Relaxed structures: Fm-3m CaO(100) on P-3m1 SrMg2Bi2(0001)

5 cells of CaO(100) on 3 of SrMg2Bi2(0001), with [001] along [11-20]; the film is strained by +4.0% and +0.1% in the plane and −0.7% along its normal. The learned potential PET-MAD placed the film on the substrate, for up to three pairs of terminations. DFT then relaxed up to 6 Å on each side of the interface, with the rest of the substrate held and the rest of the film rigid, and the same atoms of each slab alone.

The interface (18 Bi, 40 Ca, 18 Mg, 40 O and 9 Sr atoms), relaxed in r2SCAN+rVV10:
125
Lattice="4.7958 0 0 -2.3979 12.4599 0 0 0 53.76" pbc="T T F"
Mg 2.395 1.388 6.547
Mg -0.002 5.541 6.547
Mg 2.395 9.694 6.547
Bi 0 2.771 7.118
Bi 2.398 6.924 7.118
Bi 0 11.077 7.118
Sr 0.004 0.002 9.247
Sr 2.402 4.156 9.247
Sr 0.004 8.309 9.247
Bi 2.398 1.384 11.277
Bi 0 5.538 11.277
Bi 2.398 9.691 11.277
Mg 0 2.769 12.238
Mg 2.398 6.922 12.238
Mg 0 11.075 12.238
Mg 2.398 1.384 14.227
Mg 0 5.538 14.227
Mg 2.398 9.691 14.227
Bi 0 2.769 15.188
Bi 2.398 6.922 15.188
Bi 0 11.075 15.188
Sr 0 0 17.202
Sr 2.398 4.153 17.202
Sr 0 8.307 17.202
Bi 2.398 1.384 19.216
Bi 0 5.538 19.216
Bi 2.398 9.691 19.216
Mg 0 2.769 20.177
Mg 2.398 6.922 20.177
Mg 0 11.075 20.177
Mg 2.398 1.384 22.166
Mg 0 5.538 22.166
Mg 2.398 9.691 22.166
Bi 0 2.769 23.127
Bi 2.398 6.922 23.127
Bi 0 11.075 23.127
Sr 2.398 4.075 25.113
Sr 0 8.407 25.149
Sr 2.399 12.422 25.137
Bi 2.399 1.362 27.112
Bi 0.001 5.334 27.298
Bi 2.398 9.76 27.336
Mg 2.399 6.886 27.356
Mg 0.002 2.275 28.32
Mg 0.002 11.257 28.302
O 0.002 2.019 30.316
O 0.002 11.406 30.331
Ca 2.4 1.974 30.504
Ca 2.4 11.336 30.521
Ca 0.003 4.432 30.63
Ca 0.003 8.97 30.611
Ca 2.401 6.679 30.72
O 2.401 4.272 30.775
O 0.003 6.717 30.85
O 2.401 9.073 30.831
Ca 0.003 1.726 32.898
O 2.401 1.658 32.87
Ca 0.003 11.649 32.903
O 2.401 11.709 32.862
O 0.003 4.162 33.019
Ca 2.401 4.212 33.018
Ca 2.401 9.146 33.037
O 0.003 9.216 33.019
Ca 0.003 6.689 33.067
O 2.401 6.671 33.056
O 0.003 1.7 35.359
Ca 2.401 1.7 35.359
Ca 0.003 4.192 35.359
O 2.401 4.192 35.359
O 0.003 6.684 35.359
Ca 2.401 6.684 35.359
Ca 0.003 9.176 35.359
O 2.401 9.176 35.359
O 0.003 11.668 35.359
Ca 2.401 11.668 35.359
Ca 0.003 1.7 37.739
O 2.401 1.7 37.739
O 0.003 4.192 37.739
Ca 2.401 4.192 37.739
Ca 0.003 6.684 37.739
O 2.401 6.684 37.739
O 0.003 9.176 37.739
Ca 2.401 9.176 37.739
Ca 0.003 11.668 37.739
O 2.401 11.668 37.739
O 0.003 1.7 40.119
Ca 2.401 1.7 40.119
Ca 0.003 4.192 40.119
O 2.401 4.192 40.119
O 0.003 6.684 40.119
Ca 2.401 6.684 40.119
Ca 0.003 9.176 40.119
O 2.401 9.176 40.119
O 0.003 11.668 40.119
Ca 2.401 11.668 40.119
Ca 0.003 1.7 42.499
O 2.401 1.7 42.499
O 0.003 4.192 42.499
Ca 2.401 4.192 42.499
Ca 0.003 6.684 42.499
O 2.401 6.684 42.499
O 0.003 9.176 42.499
Ca 2.401 9.176 42.499
Ca 0.003 11.668 42.499
O 2.401 11.668 42.499
O 0.002 1.698 44.865
Ca 2.402 1.702 44.872
Ca 0.004 4.194 44.872
O 2.4 4.19 44.865
O 0.002 6.682 44.865
Ca 2.402 6.686 44.872
Ca 0.004 9.178 44.872
O 2.4 9.174 44.865
O 0.002 11.666 44.865
Ca 2.402 11.67 44.872
Ca 0.004 1.699 47.21
O 2.4 1.695 47.184
O 0.002 4.188 47.184
Ca 2.402 4.191 47.21
Ca 0.004 6.683 47.21
O 2.4 6.679 47.184
O 0.002 9.171 47.184
Ca 2.402 9.175 47.21
Ca 0.004 11.667 47.21
O 2.4 11.663 47.184

The strained slab of Fm-3m CaO(100) alone (40 Ca and 40 O atoms), relaxed in r2SCAN+rVV10:
80
Lattice="4.7958 0 0 -2.3979 12.4599 0 0 0 30.24" pbc="T T F"
Ca 2.403 1.697 6.85
Ca 0.005 4.189 6.85
Ca 2.403 6.681 6.85
Ca 0.005 9.173 6.85
Ca 2.403 11.665 6.85
O 0.004 1.696 6.868
O 2.402 4.188 6.868
O 0.004 6.679 6.868
O 2.402 9.171 6.868
O 0.004 11.664 6.868
Ca 0.005 1.697 9.184
O 2.402 1.697 9.174
O 0.005 4.189 9.174
Ca 2.403 4.189 9.184
Ca 0.005 6.681 9.184
O 2.402 6.681 9.174
O 0.005 9.173 9.174
Ca 2.403 9.173 9.184
Ca 0.005 11.665 9.184
O 2.402 11.665 9.174
O 0.005 1.697 11.55
Ca 2.403 1.697 11.55
Ca 0.005 4.189 11.55
O 2.403 4.189 11.55
O 0.005 6.681 11.55
Ca 2.403 6.681 11.55
Ca 0.005 9.173 11.55
O 2.403 9.173 11.55
O 0.005 11.665 11.55
Ca 2.403 11.665 11.55
Ca 0.005 1.697 13.93
O 2.403 1.697 13.93
O 0.005 4.189 13.93
Ca 2.403 4.189 13.93
Ca 0.005 6.681 13.93
O 2.403 6.681 13.93
O 0.005 9.173 13.93
Ca 2.403 9.173 13.93
Ca 0.005 11.665 13.93
O 2.403 11.665 13.93
O 0.005 1.697 16.311
Ca 2.403 1.697 16.311
Ca 0.005 4.189 16.311
O 2.403 4.189 16.311
O 0.005 6.681 16.311
Ca 2.403 6.681 16.311
Ca 0.005 9.173 16.311
O 2.403 9.173 16.311
O 0.005 11.665 16.311
Ca 2.403 11.665 16.311
Ca 0.005 1.697 18.691
O 2.403 1.697 18.691
O 0.005 4.189 18.691
Ca 2.403 4.189 18.691
Ca 0.005 6.681 18.691
O 2.403 6.681 18.691
O 0.005 9.173 18.691
Ca 2.403 9.173 18.691
Ca 0.005 11.665 18.691
O 2.403 11.665 18.691
O 0.004 1.695 21.056
Ca 2.403 1.699 21.063
Ca 0.006 4.191 21.063
O 2.401 4.187 21.056
O 0.004 6.679 21.056
Ca 2.403 6.683 21.063
Ca 0.006 9.175 21.063
O 2.401 9.171 21.056
O 0.004 11.663 21.056
Ca 2.403 11.667 21.063
Ca 0.005 1.696 23.401
O 2.402 1.693 23.375
O 0.004 4.185 23.375
Ca 2.403 4.188 23.401
Ca 0.005 6.68 23.401
O 2.402 6.677 23.375
O 0.004 9.169 23.375
Ca 2.403 9.172 23.401
Ca 0.005 11.664 23.401
O 2.402 11.661 23.375
